Relaxed structures from a DFT study of Ta on Pt's site at the intrinsic stacking fault on (111) in Pt (Fm-3m)

They can include metastable forms and reference structures, such as a clean host or a free molecule. Learned potentials proposed many of the starting structures, and made any amorphous part.

A guest at one site (Pt131Ta), relaxed in r2SCAN:
132
Lattice="8.3613 -4.8274 0 0 9.6548 0 0 0 25.1164" pbc="T T T"
Pt 5.576 -3.219 2.233
Pt 1.394 -0.802 2.248
Pt 4.177 -0.802 2.236
Pt 6.969 -0.806 2.233
Pt 0.002 1.608 2.248
Pt 2.785 1.608 2.248
Pt 5.573 1.608 2.233
Pt 1.394 4.018 2.236
Pt 4.179 4.022 2.233
Pt 6.972 4.025 2.236
Pt 0 6.438 2.233
Pt 2.787 6.438 2.233
Pt 6.971 -4.02 4.522
Pt 2.783 -1.608 4.522
Pt 5.566 -1.604 4.498
Pt 1.394 0.805 4.547
Pt 4.177 0.807 4.522
Pt 6.968 0.805 4.505
Pt -0.001 3.214 4.522
Pt 2.788 3.214 4.522
Pt 5.582 3.223 4.498
Pt 1.394 5.622 4.498
Pt 4.181 5.632 4.505
Pt 0.004 8.047 4.522
Pt 4.188 -2.415 6.779
Pt 6.97 -2.415 6.786
Pt 0 0 6.826
Pt 2.788 0 6.826
Pt 5.579 -0.005 6.779
Pt 1.394 2.414 6.826
Pt 4.179 2.412 6.786
Pt 6.961 2.412 6.779
Pt 0.002 4.834 6.779
Pt 2.785 4.834 6.779
Pt 5.569 4.822 6.779
Pt 1.394 7.244 6.786
Pt 1.394 -0.779 9.124
Pt 4.208 -0.821 9.055
Pt 6.99 -0.811 9.052
Pt 0.022 1.596 9.124
Pt 2.765 1.596 9.124
Pt 5.557 1.593 9.052
Pt 8.356 1.632 9.052
Pt 4.158 4.016 9.052
Pt 6.94 4.007 9.055
Pt 1.394 4.055 9.055
Pt 5.591 6.42 9.052
Pt 2.793 6.459 9.052
Pt 5.586 -1.616 11.347
Pt 6.968 0.805 11.336
Pt 5.563 3.212 11.347
Pt 1.394 5.645 11.347
Pt 4.181 5.632 11.336
Pt 6.997 -4.033 11.361
Pt 2.781 -1.579 11.361
Ta 1.394 0.805 11.396
Pt 4.152 0.795 11.361
Pt 0.023 3.198 11.361
Pt 2.764 3.198 11.361
Pt 0.006 8.076 11.361
Pt 8.358 -3.216 13.642
Pt 2.791 1.611 13.642
Pt 1.394 8.846 13.642
Pt 4.193 -0.812 13.689
Pt 6.969 -0.8 13.677
Pt 5.578 1.606 13.677
Pt 8.356 1.607 13.677
Pt 1.394 4.037 13.689
Pt 4.18 4.028 13.677
Pt 6.955 4.016 13.689
Pt 2.792 6.435 13.677
Pt 5.57 6.433 13.677
Pt 6.97 -4.025 15.979
Pt 2.787 -1.606 15.979
Pt 5.577 -1.611 15.984
Pt 1.394 0.805 15.965
Pt 4.178 0.803 15.979
Pt 6.968 0.805 15.985
Pt 0.003 3.217 15.979
Pt 2.784 3.217 15.979
Pt 5.571 3.217 15.984
Pt 1.394 5.635 15.984
Pt 4.181 5.632 15.985
Pt 0 8.049 15.979
Pt 6.971 -2.416 18.246
Pt 2.788 -0.001 18.245
Pt 1.394 2.415 18.245
Pt 4.177 2.412 18.246
Pt 8.36 4.827 18.245
Pt 1.394 7.245 18.246
Pt 4.185 -2.415 18.256
Pt 5.577 -0.003 18.256
Pt 6.963 2.412 18.256
Pt 0.001 4.832 18.256
Pt 2.786 4.832 18.256
Pt 5.571 4.824 18.256
Pt 5.577 -3.22 20.525
Pt 1.394 -0.803 20.521
Pt 4.181 -0.805 20.525
Pt 6.971 -0.807 20.525
Pt 0.002 1.608 20.521
Pt 2.785 1.608 20.521
Pt 5.571 1.608 20.525
Pt 1.394 4.024 20.525
Pt 4.178 4.021 20.525
Pt 6.967 4.022 20.525
Pt 0 6.44 20.525
Pt 2.787 6.44 20.525
Pt 6.969 -4.023 22.801
Pt 2.787 -1.608 22.801
Pt 5.575 -1.61 22.8
Pt 1.394 0.805 22.807
Pt 4.179 0.804 22.801
Pt 6.968 0.805 22.799
Pt 0.001 3.217 22.801
Pt 2.786 3.217 22.801
Pt 5.574 3.218 22.8
Pt 1.394 5.633 22.8
Pt 4.181 5.632 22.799
Pt 0 8.047 22.801
Pt 4.181 -2.414 25.075
Pt 6.969 -2.414 25.077
Pt 0 0 25.083
Pt 2.787 0 25.083
Pt 5.574 0 25.075
Pt 1.394 2.414 25.083
Pt 4.18 2.413 25.077
Pt 6.967 2.414 25.075
Pt 0 4.828 25.075
Pt 2.787 4.828 25.075
Pt 5.574 4.827 25.075
Pt 1.394 7.242 25.077

A guest at one site (Pt131Ta), relaxed in r2SCAN:
132
Lattice="8.3613 -4.8274 0 0 9.6548 0 0 0 25.1164" pbc="T T T"
Pt 5.574 -3.218 2.23
Pt 1.397 -0.804 2.242
Pt 4.177 -0.804 2.242
Pt 6.96 -0.8 2.22
Pt 0.003 1.612 2.242
Pt 5.572 1.612 2.242
Pt 1.392 4.019 2.242
Pt 4.182 4.019 2.242
Pt 6.976 4.028 2.22
Pt 0 6.437 2.23
Pt 2.787 6.427 2.22
Pt 2.787 1.609 2.263
Pt 5.581 -1.612 4.508
Pt 8.359 -1.608 4.511
Pt 1.392 0.804 4.544
Pt 4.182 0.804 4.544
Pt 6.973 0.8 4.508
Pt 2.787 3.22 4.544
Pt 5.577 3.22 4.511
Pt 8.355 3.216 4.508
Pt 1.395 5.639 4.508
Pt 4.18 5.639 4.508
Pt 6.962 5.628 4.508
Pt 2.787 8.043 4.511
Pt 4.186 -2.387 6.789
Pt 6.988 -2.432 6.789
Pt 2.787 0.028 6.837
Pt 5.603 -0.017 6.783
Pt 1.417 2.4 6.837
Pt 4.157 2.4 6.837
Pt 6.948 2.396 6.789
Pt 0.026 4.819 6.789
Pt 5.549 4.819 6.789
Pt 8.332 4.811 6.783
Pt 2.787 4.861 6.783
Pt 1.388 7.268 6.789
Pt 5.574 -3.218 9.04
Pt 6.978 -0.81 9.048
Pt 6.958 4.017 9.048
Pt 0 6.437 9.04
Pt 2.787 6.448 9.048
Pt 1.407 -0.771 9.061
Pt 4.167 -0.771 9.061
Pt 0.036 1.604 9.061
Ta 2.787 1.609 9.112
Pt 5.538 1.604 9.061
Pt 1.416 3.994 9.061
Pt 4.158 3.994 9.061
Pt 6.969 -4.014 11.34
Pt 5.566 -1.612 11.34
Pt 1.391 0.803 11.338
Pt 4.183 0.803 11.338
Pt 6.966 0.813 11.34
Pt 2.787 3.221 11.338
Pt 1.387 5.626 11.34
Pt 4.187 5.626 11.34
Pt 0.008 8.043 11.34
Pt 8.343 -1.598 11.367
Pt 5.593 3.229 11.367
Pt 2.787 8.024 11.367
Pt 5.574 -3.218 13.677
Pt 8.358 -3.214 13.688
Pt 4.179 -0.81 13.688
Pt 6.961 -0.801 13.682
Pt 2.787 1.609 13.679
Pt 5.578 1.613 13.688
Pt 1.388 4.024 13.688
Pt 4.186 4.024 13.688
Pt 6.974 4.027 13.682
Pt 0 6.437 13.677
Pt 2.787 6.429 13.682
Pt 1.395 8.845 13.688
Pt 6.969 -4.022 15.983
Pt 5.573 -1.608 15.983
Pt 8.359 -1.608 15.989
Pt 1.395 0.805 15.982
Pt 4.179 0.805 15.982
Pt 6.967 0.805 15.983
Pt 2.787 3.217 15.982
Pt 5.576 3.219 15.989
Pt 1.394 5.631 15.983
Pt 4.181 5.631 15.983
Pt 0.001 8.046 15.983
Pt 2.787 8.043 15.989
Pt 4.181 -2.414 18.251
Pt 6.967 -2.414 18.251
Pt 0 0 18.252
Pt 2.787 0.001 18.252
Pt 5.574 0 18.252
Pt 1.394 2.413 18.252
Pt 4.18 2.413 18.252
Pt 6.968 2.414 18.251
Pt 0 4.828 18.251
Pt 2.787 4.828 18.252
Pt 5.574 4.828 18.251
Pt 1.393 7.241 18.251
Pt 5.574 -3.218 20.519
Pt 1.393 -0.803 20.524
Pt 4.181 -0.803 20.524
Pt 6.969 -0.806 20.522
Pt 0.001 1.608 20.524
Pt 2.787 1.609 20.529
Pt 5.573 1.608 20.524
Pt 1.395 4.023 20.524
Pt 4.179 4.023 20.524
Pt 6.966 4.022 20.522
Pt 0 6.437 20.519
Pt 2.787 6.439 20.522
Pt 2.787 -1.608 22.799
Pt 5.575 -1.609 22.797
Pt 1.393 0.804 22.807
Pt 4.181 0.804 22.807
Pt 6.968 0.804 22.797
Pt 0.001 3.218 22.799
Pt 2.787 3.218 22.807
Pt 5.573 3.218 22.799
Pt 8.36 3.218 22.797
Pt 1.394 5.633 22.797
Pt 4.18 5.633 22.797
Pt 6.967 5.631 22.797
Pt 4.181 -2.412 25.072
Pt 6.969 -2.415 25.072
Pt 0.002 0.001 25.076
Pt 2.787 0.002 25.085
Pt 5.572 0.001 25.076
Pt 1.395 2.413 25.085
Pt 4.179 2.413 25.085
Pt 6.967 2.412 25.072
Pt 0.002 4.827 25.072
Pt 2.787 4.825 25.076
Pt 5.572 4.827 25.072
Pt 1.393 7.243 25.072

A guest at one site (Pt131Ta), relaxed in r2SCAN:
132
Lattice="8.3613 -4.8274 0 0 9.6548 0 0 0 25.1164" pbc="T T T"
Pt 5.568 -3.214 2.231
Pt 4.185 -0.807 2.231
Pt 6.967 -0.8 2.231
Pt 2.794 1.613 2.231
Pt 5.57 1.606 2.231
Pt 1.394 4.028 2.231
Pt 4.176 4.021 2.231
Pt 0 6.429 2.231
Pt 2.791 6.434 2.231
Pt 1.396 -0.806 2.259
Pt 0 1.612 2.259
Pt 6.966 4.022 2.259
Pt 2.814 -1.625 4.509
Pt 5.595 -1.615 4.52
Pt 4.166 0.79 4.52
Pt 6.962 0.825 4.52
Pt 0 3.249 4.509
Pt 2.767 3.213 4.52
Pt 5.547 3.203 4.509
Pt 4.196 5.617 4.52
Pt 1.399 5.653 4.52
Pt 6.987 -4.034 4.55
Pt 1.374 0.793 4.55
Pt 0 8.068 4.55
Pt 4.181 -2.414 6.788
Pt 6.986 -2.444 6.789
Ta 0 0 6.797
Pt 2.752 -0.001 6.789
Pt 5.574 0 6.789
Pt 1.375 2.383 6.789
Pt 4.18 2.413 6.788
Pt 6.985 2.445 6.789
Pt 0 4.828 6.788
Pt 2.787 4.827 6.789
Pt 5.61 4.827 6.789
Pt 1.376 7.272 6.789
Pt 1.375 -0.794 9.027
Pt 0 1.588 9.027
Pt 6.986 4.033 9.027
Pt 5.548 -3.203 9.062
Pt 4.167 -0.791 9.051
Pt 6.963 -0.824 9.051
Pt 2.813 1.624 9.062
Pt 5.593 1.614 9.051
Pt 1.399 4.004 9.051
Pt 4.195 4.037 9.051
Pt 0 6.406 9.062
Pt 2.768 6.442 9.051
Pt 6.968 -4.023 11.336
Pt 1.393 0.804 11.336
Pt 0 8.046 11.336
Pt 2.814 -1.625 11.363
Pt 5.587 -1.609 11.362
Pt 4.174 0.793 11.362
Pt 6.961 0.816 11.362
Pt 0 3.25 11.363
Pt 2.774 3.219 11.362
Pt 5.547 3.203 11.363
Pt 1.4 5.643 11.362
Pt 4.187 5.621 11.362
Pt 5.576 -3.219 13.684
Pt 1.393 -0.804 13.673
Pt 4.182 -0.804 13.696
Pt 6.967 -0.804 13.696
Pt 0 1.608 13.673
Pt 2.785 1.608 13.684
Pt 5.574 1.608 13.696
Pt 1.394 4.024 13.696
Pt 4.179 4.023 13.696
Pt 6.969 4.023 13.673
Pt 0 6.439 13.684
Pt 2.788 6.435 13.696
Pt 6.968 -4.023 15.98
Pt 2.782 -1.606 15.986
Pt 5.571 -1.61 15.989
Pt 1.393 0.804 15.98
Pt 4.182 0.808 15.989
Pt 6.97 0.802 15.989
Pt 0 3.212 15.986
Pt 2.79 3.218 15.989
Pt 5.58 3.221 15.986
Pt 1.391 5.63 15.989
Pt 4.18 5.635 15.989
Pt 0 8.046 15.98
Pt 4.18 -2.413 18.251
Pt 6.968 -2.415 18.251
Pt 0 0 18.251
Pt 2.785 0 18.251
Pt 5.574 0 18.252
Pt 1.393 2.412 18.251
Pt 4.181 2.414 18.251
Pt 6.969 2.415 18.251
Pt 0 4.827 18.251
Pt 2.787 4.827 18.252
Pt 5.576 4.828 18.251
Pt 1.393 7.242 18.251
Pt 5.575 -3.219 20.522
Pt 1.393 -0.804 20.527
Pt 4.181 -0.805 20.521
Pt 6.968 -0.804 20.521
Pt 0 1.609 20.527
Pt 2.786 1.609 20.522
Pt 5.574 1.609 20.521
Pt 1.393 4.023 20.521
Pt 4.181 4.023 20.521
Pt 6.968 4.023 20.527
Pt 0 6.437 20.522
Pt 2.787 6.437 20.521
Pt 6.969 -4.023 22.805
Pt 2.785 -1.608 22.799
Pt 5.575 -1.609 22.796
Pt 1.393 0.804 22.805
Pt 4.18 0.804 22.796
Pt 6.967 0.805 22.796
Pt 0 3.215 22.799
Pt 2.786 3.218 22.796
Pt 5.577 3.22 22.799
Pt 1.394 5.633 22.796
Pt 4.181 5.631 22.796
Pt 0 8.047 22.805
Pt 4.172 -2.408 25.061
Pt 6.966 -2.418 25.08
Pt 0 0 25.096
Pt 2.785 0.004 25.08
Pt 5.574 0 25.071
Pt 1.396 2.41 25.08
Pt 4.19 2.419 25.061
Pt 6.972 2.414 25.08
Pt 0 4.817 25.061
Pt 2.787 4.827 25.071
Pt 5.576 4.831 25.08
Pt 1.389 7.241 25.08

A guest at one site (Pt131Ta), relaxed in r2SCAN:
132
Lattice="8.3613 -4.8274 0 0 9.6548 0 0 0 25.1164" pbc="T T T"
Pt 5.574 -3.218 2.239
Pt 1.411 -0.775 2.238
Pt 4.163 -0.775 2.238
Pt 6.968 -0.805 2.238
Pt 0.034 1.609 2.238
Ta 2.787 1.609 2.238
Pt 5.54 1.609 2.238
Pt 1.411 3.993 2.238
Pt 4.163 3.993 2.238
Pt 6.968 4.023 2.238
Pt 0 6.437 2.239
Pt 2.787 6.436 2.238
Pt 6.983 -4.007 4.512
Pt 5.553 -1.604 4.512
Pt 8.333 -1.593 4.523
Pt 1.412 0.815 4.48
Pt 4.162 0.815 4.48
Pt 6.952 0.82 4.512
Pt 2.787 3.196 4.48
Pt 5.602 3.234 4.523
Pt 1.388 5.611 4.512
Pt 4.187 5.611 4.512
Pt 2.787 8.014 4.523
Pt 0.021 8.051 4.512
Pt 6.963 -2.411 6.796
Pt 2.787 -0.002 6.769
Pt 5.578 -0.002 6.795
Pt 8.356 0.003 6.796
Pt 1.392 2.415 6.769
Pt 4.183 2.415 6.769
Pt 6.973 2.417 6.796
Pt 2.787 4.832 6.795
Pt 5.579 4.83 6.796
Pt 8.357 4.825 6.795
Pt 1.394 7.235 6.796
Pt 4.18 7.235 6.796
Pt 2.787 1.609 9.04
Pt 5.574 -3.218 9.063
Pt 1.392 -0.801 9.054
Pt 4.183 -0.801 9.054
Pt 6.977 -0.81 9.072
Pt 0.002 1.605 9.054
Pt 5.572 1.605 9.054
Pt 1.398 4.023 9.054
Pt 4.176 4.023 9.054
Pt 6.958 4.017 9.072
Pt 0 6.437 9.063
Pt 2.787 6.447 9.072
Pt 2.787 -1.604 11.358
Pt 5.577 -1.609 11.36
Pt 1.393 0.804 11.353
Pt 4.181 0.804 11.353
Pt 6.969 0.803 11.36
Pt 0.004 3.216 11.358
Pt 2.787 3.219 11.353
Pt 5.57 3.216 11.358
Pt 8.359 3.218 11.36
Pt 1.395 5.634 11.36
Pt 4.18 5.634 11.36
Pt 6.966 5.63 11.36
Pt 5.574 -3.218 13.687
Pt 1.395 -0.804 13.686
Pt 4.179 -0.804 13.686
Pt 6.965 -0.803 13.687
Pt 0.001 1.611 13.686
Pt 2.787 1.609 13.686
Pt 5.573 1.611 13.686
Pt 1.393 4.021 13.686
Pt 4.181 4.021 13.686
Pt 6.97 4.024 13.687
Pt 0 6.437 13.687
Pt 2.787 6.434 13.687
Pt 6.969 -4.022 15.982
Pt 2.787 -1.61 15.983
Pt 5.573 -1.608 15.982
Pt 1.395 0.805 15.988
Pt 4.18 0.805 15.988
Pt 6.966 0.805 15.982
Pt 0 3.218 15.983
Pt 2.787 3.217 15.988
Pt 5.575 3.218 15.983
Pt 1.394 5.63 15.982
Pt 4.181 5.63 15.982
Pt 0.001 8.046 15.982
Pt 4.181 -2.413 18.246
Pt 6.968 -2.415 18.246
Pt 0.002 0.001 18.249
Pt 5.572 0.001 18.249
Pt 6.967 2.413 18.246
Pt 0.001 4.827 18.246
Pt 2.787 4.825 18.249
Pt 5.573 4.827 18.246
Pt 1.393 7.242 18.246
Pt 2.787 0.001 18.256
Pt 1.395 2.413 18.256
Pt 4.18 2.413 18.256
Pt 5.574 -3.218 20.516
Pt 1.398 -0.804 20.526
Pt 4.176 -0.804 20.526
Pt 6.959 -0.8 20.506
Pt 0.002 1.613 20.526
Pt 2.787 1.609 20.542
Pt 5.572 1.613 20.526
Pt 1.392 4.019 20.526
Pt 4.182 4.019 20.526
Pt 6.976 4.028 20.506
Pt 0 6.437 20.516
Pt 2.787 6.426 20.506
Pt 5.579 -1.612 22.794
Pt 8.356 -1.606 22.794
Pt 1.391 0.803 22.822
Pt 4.183 0.803 22.822
Pt 6.972 0.802 22.794
Pt 2.787 3.221 22.822
Pt 5.58 3.221 22.794
Pt 8.357 3.216 22.794
Pt 1.394 5.637 22.794
Pt 4.181 5.637 22.794
Pt 6.963 5.629 22.794
Pt 2.787 8.039 22.794
Pt 4.187 -2.393 25.081
Pt 6.983 -2.429 25.081
Pt 2.787 0.022 25.113
Pt 5.602 -0.016 25.071
Pt 1.412 2.403 25.113
Pt 4.162 2.403 25.113
Pt 6.953 2.398 25.081
Pt 0.021 4.822 25.081
Pt 5.553 4.822 25.081
Pt 8.334 4.811 25.071
Pt 2.787 4.859 25.071
Pt 1.387 7.262 25.081

A guest at one site (Pt131Ta), relaxed in r2SCAN:
132
Lattice="8.3613 -4.8274 0 0 9.6548 0 0 0 25.1164" pbc="T T T"
Pt 5.547 -3.203 2.246
Pt 1.375 -0.794 2.204
Pt 4.166 -0.789 2.235
Pt 6.962 -0.825 2.235
Pt 0 1.588 2.204
Pt 2.814 1.625 2.246
Pt 5.595 1.614 2.235
Pt 1.399 4.002 2.235
Pt 4.196 4.038 2.235
Pt 6.986 4.034 2.204
Pt 0 6.405 2.246
Pt 2.767 6.442 2.235
Pt 6.966 -4.022 4.497
Pt 2.792 -1.612 4.523
Pt 5.57 -1.607 4.523
Pt 1.396 0.806 4.497
Pt 4.185 0.807 4.523
Pt 6.968 0.799 4.523
Pt 0 3.224 4.523
Pt 2.792 3.221 4.523
Pt 5.569 3.215 4.523
Pt 1.393 5.627 4.523
Pt 4.176 5.635 4.523
Pt 0 8.043 4.497
Pt 4.19 -2.419 6.806
Pt 6.972 -2.414 6.787
Pt 0 0 6.771
Pt 2.785 -0.004 6.787
Pt 5.574 0 6.796
Pt 1.389 2.414 6.787
Pt 4.171 2.408 6.806
Pt 6.966 2.417 6.787
Pt 0 4.838 6.806
Pt 2.787 4.827 6.796
Pt 5.576 4.824 6.787
Pt 1.396 7.245 6.787
Pt 5.578 -3.221 9.058
Pt 1.392 -0.804 9.052
Pt 4.18 -0.804 9.061
Pt 6.968 -0.805 9.061
Pt 0 1.608 9.052
Pt 2.783 1.607 9.058
Pt 5.575 1.61 9.061
Pt 1.393 4.022 9.061
Pt 4.181 4.023 9.061
Pt 6.969 4.023 9.052
Pt 0 6.441 9.058
Pt 2.787 6.437 9.061
Pt 6.968 -4.023 11.353
Pt 2.788 -1.61 11.358
Pt 5.575 -1.609 11.356
Pt 1.393 0.804 11.353
Pt 4.18 0.804 11.356
Pt 6.967 0.805 11.356
Pt 0 3.219 11.358
Pt 2.786 3.218 11.356
Pt 5.573 3.218 11.358
Pt 1.394 5.633 11.356
Pt 4.181 5.631 11.356
Pt 0 8.046 11.353
Pt 5.573 -3.218 13.682
Pt 1.393 -0.804 13.687
Pt 4.18 -0.804 13.684
Pt 6.967 -0.805 13.684
Pt 0 1.609 13.687
Pt 2.788 1.61 13.682
Pt 5.575 1.609 13.684
Pt 1.394 4.022 13.684
Pt 4.181 4.024 13.684
Pt 6.968 4.023 13.687
Pt 0 6.435 13.682
Pt 2.786 6.437 13.684
Pt 6.969 -4.023 15.988
Pt 2.783 -1.607 15.982
Pt 5.575 -1.61 15.979
Pt 1.392 0.804 15.988
Pt 4.18 0.804 15.979
Pt 6.968 0.805 15.979
Pt 0 3.213 15.982
Pt 2.787 3.218 15.979
Pt 5.578 3.221 15.982
Pt 1.393 5.633 15.979
Pt 4.181 5.632 15.979
Pt 0 8.047 15.988
Pt 4.171 -2.408 18.234
Pt 5.574 0 18.244
Pt 4.19 2.419 18.234
Pt 0 4.817 18.234
Pt 2.787 4.827 18.244
Pt 6.966 -2.417 18.253
Pt 0 0 18.269
Pt 2.785 0.004 18.253
Pt 1.396 2.41 18.253
Pt 6.972 2.414 18.253
Pt 5.576 4.831 18.253
Pt 1.389 7.241 18.253
Pt 5.569 -3.215 20.517
Pt 1.396 -0.806 20.543
Pt 4.185 -0.807 20.517
Pt 6.968 -0.799 20.517
Pt 0 1.612 20.543
Pt 2.792 1.612 20.517
Pt 5.57 1.607 20.517
Pt 1.393 4.028 20.517
Pt 4.176 4.02 20.517
Pt 6.966 4.022 20.543
Pt 0 6.431 20.517
Pt 2.792 6.434 20.517
Pt 6.986 -4.034 22.836
Pt 2.814 -1.625 22.794
Pt 5.595 -1.614 22.805
Pt 1.375 0.794 22.836
Pt 4.166 0.789 22.805
Pt 6.962 0.825 22.805
Pt 0 3.25 22.794
Pt 2.767 3.213 22.805
Pt 5.547 3.203 22.794
Pt 4.196 5.617 22.805
Pt 1.399 5.652 22.805
Pt 0 8.067 22.836
Pt 4.181 -2.414 25.078
Pt 6.985 -2.444 25.078
Ta 0 0 25.078
Pt 2.752 0 25.078
Pt 5.574 0 25.078
Pt 1.376 2.384 25.078
Pt 4.181 2.414 25.078
Pt 6.985 2.444 25.078
Pt 0 4.827 25.078
Pt 2.787 4.827 25.078
Pt 5.609 4.827 25.078
Pt 1.376 7.271 25.078
